Relaxed crystal structures

TlBa2Cr2F11 (I4/mmm), relaxed in r2SCAN+U:
{"group": "I4/mmm", "cell": {"a": 5.916, "c": 15.27}, "sites": [["Tl", "2a", 0, 0, 0], ["Ba", "4d", 0, 0.5, 0.25], ["Cr", "4e", 0, 0, 0.376], ["F", "2b", 0, 0, 0.5], ["F", "4e", 0, 0, 0.2513], ["F", "16m", 0.228, 0.228, 0.3682]]}

In3CrF6 (Pnnm), relaxed in r2SCAN+U:
{"group": "Pnnm", "cell": {"a": 7.505, "b": 8.593, "c": 5.552}, "sites": [["In", "2a", 0, 0, 0], ["In", "4g", 0.4259, 0.2699, 0], ["Cr", "2c", 0, 0.5, 0], ["F", "4g", 0.1182, 0.3018, 0], ["F", "8h", 0.1589, 0.5732, 0.2458]]}
